Relaxed structures from a DFT study of N on P's site at the antiphase boundary on (110) in GaP (F-43m); after sliding sideways from the ideal structure

They can include metastable forms, forms that only their symmetry keeps from distorting, and reference structures, such as a clean host or a free molecule. Many lattices were held, and may come from another functional. Learned potentials proposed many of the starting structures, and made any amorphous part.

A periodic cell with the fault and a point defect at one site (108 Ga, 1 N and 107 P atoms), relaxed in r2SCAN:
216
Lattice="0 10.9329 0 -11.5961 0 0 0 0 34.8195" pbc="T T T"
P -7.732 4.31 0.946
P -3.867 4.311 0.946
P -0.001 4.31 0.946
P -7.733 9.778 0.946
P -3.867 9.776 0.946
P -0.001 9.778 0.947
Ga -9.665 2.942 0.965
Ga -5.799 2.943 0.963
Ga -1.934 2.943 0.963
Ga -9.665 8.41 0.963
Ga -5.8 8.41 0.963
Ga -1.933 8.41 0.963
Ga -7.732 0.209 2.875
Ga -3.867 0.208 2.873
Ga -0.001 0.21 2.874
P -9.664 1.578 2.918
P -5.799 1.577 2.912
P -1.934 1.578 2.912
Ga -7.733 5.676 2.873
Ga -3.867 5.677 2.873
Ga 0 5.677 2.872
P -9.664 7.045 2.912
P -5.8 7.044 2.913
P -1.933 7.045 2.913
P -7.731 4.319 4.799
P -3.866 4.322 4.799
P -0.001 4.32 4.799
P -7.732 9.789 4.803
P -3.866 9.785 4.8
P 0 9.79 4.803
Ga -9.664 2.959 4.863
Ga -5.798 2.959 4.852
Ga -1.934 2.961 4.852
Ga -9.664 8.427 4.853
Ga -5.8 8.425 4.855
Ga -1.932 8.427 4.855
Ga -7.731 0.092 6.82
Ga -3.866 0.089 6.815
Ga -0.001 0.093 6.82
P -9.664 1.512 6.798
P -5.797 1.51 6.777
P -1.935 1.511 6.776
Ga -7.731 5.551 6.816
Ga -3.866 5.556 6.815
Ga 0 5.552 6.815
P -9.663 6.973 6.775
P -5.8 6.974 6.779
P -1.931 6.974 6.778
P -9.663 2.593 8.734
P -5.794 2.59 8.707
P -1.936 2.591 8.706
Ga -7.73 4.008 8.667
Ga -3.865 4.019 8.669
Ga 0 4.009 8.666
P -9.663 8.06 8.7
P -5.8 8.061 8.705
P -1.931 8.061 8.705
Ga -11.594 9.48 8.666
Ga -7.732 9.48 8.667
Ga -3.865 9.477 8.663
Ga -5.791 1.133 10.626
Ga -1.937 1.133 10.626
Ga -9.663 6.613 10.622
Ga -5.807 6.619 10.635
Ga -1.922 6.62 10.635
Ga -9.663 1.139 10.68
P -7.732 5.25 10.677
P -11.593 5.25 10.676
P -3.864 5.265 10.682
P -11.595 10.714 10.684
P -7.73 10.714 10.684
P -3.864 10.691 10.688
P -9.662 2.523 12.642
P -5.799 2.52 12.555
P -1.93 2.52 12.555
Ga -11.587 3.888 12.593
Ga -7.737 3.888 12.594
Ga -3.864 3.882 12.587
P -9.662 7.994 12.563
P -5.829 7.984 12.593
P -1.899 7.985 12.593
Ga -3.864 9.322 12.614
Ga -11.568 9.392 12.627
Ga -7.754 9.392 12.627
Ga -5.796 1.149 14.502
Ga -1.932 1.149 14.502
P -3.864 5.247 14.51
Ga -9.662 6.608 14.492
Ga -5.825 6.574 14.523
Ga -1.902 6.574 14.522
P -3.864 10.716 14.513
P -11.55 5.189 14.553
P -7.773 5.189 14.553
P -11.553 10.787 14.555
P -7.771 10.788 14.555
Ga -9.662 1.329 14.744
N -9.662 2.52 16.427
P -5.853 2.523 16.426
P -1.874 2.523 16.427
Ga -11.355 3.707 16.426
Ga -7.969 3.707 16.426
Ga -3.864 3.881 16.426
P -9.662 7.986 16.426
P -5.806 7.979 16.426
P -1.921 7.978 16.426
Ga -3.864 9.337 16.426
Ga -11.595 9.359 16.427
Ga -7.729 9.36 16.426
Ga -9.662 1.329 18.11
P -11.55 5.189 18.3
P -7.774 5.189 18.299
P -3.864 5.247 18.342
Ga -5.826 6.575 18.33
Ga -1.903 6.574 18.329
P -3.864 10.716 18.339
P -11.553 10.788 18.297
P -7.771 10.788 18.297
Ga -5.796 1.149 18.351
Ga -1.932 1.15 18.351
Ga -9.662 6.609 18.361
P -9.662 2.523 20.211
Ga -3.864 9.323 20.238
Ga -11.569 9.393 20.226
Ga -7.755 9.393 20.226
P -5.799 2.521 20.297
P -1.93 2.522 20.298
Ga -11.588 3.889 20.259
Ga -7.737 3.889 20.259
Ga -3.865 3.884 20.266
P -9.662 7.996 20.289
P -5.829 7.985 20.259
P -1.899 7.985 20.259
Ga -9.664 1.14 22.173
Ga -5.792 1.134 22.226
Ga -1.938 1.134 22.226
P -11.594 5.251 22.176
P -7.733 5.251 22.176
P -3.865 5.266 22.171
Ga -9.664 6.614 22.23
Ga -5.808 6.62 22.217
Ga -1.923 6.621 22.217
P -7.731 10.716 22.169
P -3.865 10.692 22.164
P 0.001 10.715 22.169
P -9.664 2.594 24.119
P -5.795 2.592 24.146
P -1.937 2.592 24.146
P -5.8 8.063 24.147
P -1.932 8.062 24.148
Ga -7.731 4.009 24.186
Ga -3.866 4.02 24.184
Ga -0.001 4.009 24.186
P -9.664 8.061 24.153
Ga -11.595 9.48 24.187
Ga -7.733 9.481 24.186
Ga -3.866 9.478 24.19
Ga -7.731 0.093 26.033
Ga -3.866 0.09 26.038
Ga -0.002 0.094 26.033
Ga -7.732 5.552 26.037
Ga -3.866 5.557 26.038
Ga -0.001 5.553 26.037
P -9.665 1.513 26.054
P -5.798 1.511 26.076
P -1.935 1.512 26.076
P -9.664 6.973 26.078
P -5.801 6.975 26.073
P -1.932 6.975 26.074
Ga -9.665 2.96 27.99
Ga -5.799 2.96 28.001
Ga -1.935 2.961 28.001
Ga -9.665 8.427 28
Ga -5.801 8.426 27.998
Ga -1.932 8.428 27.998
P -7.733 9.79 28.05
P -7.732 4.32 28.054
P -3.867 4.323 28.054
P -0.001 4.321 28.054
P -3.867 9.786 28.053
P 0 9.79 28.05
P -9.665 1.579 29.934
P -5.799 1.578 29.941
P -1.935 1.578 29.94
P -9.665 7.046 29.941
P -5.801 7.045 29.94
P -1.934 7.045 29.939
Ga -7.733 0.21 29.978
Ga -3.867 0.209 29.98
Ga -0.001 0.21 29.979
Ga -7.733 5.676 29.98
Ga -3.867 5.678 29.98
Ga -0.001 5.677 29.98
Ga -9.665 2.943 31.887
Ga -5.8 2.944 31.89
Ga -1.935 2.943 31.89
P -7.733 4.31 31.907
P -3.867 4.311 31.907
P -0.002 4.31 31.907
Ga -9.665 8.41 31.89
Ga -5.801 8.41 31.889
Ga -1.934 8.41 31.89
P -7.733 9.778 31.907
P -3.867 9.777 31.907
P -0.001 9.777 31.906
Ga -7.732 0.21 33.836
Ga -3.867 0.21 33.836
Ga -0.002 0.209 33.836
P -9.666 1.579 33.836
P -5.8 1.579 33.836
P -1.934 1.579 33.836
Ga -7.733 5.676 33.837
Ga -3.867 5.677 33.836
Ga -0.001 5.675 33.836
P -9.666 7.045 33.836
P -5.8 7.046 33.836
P -1.934 7.045 33.836
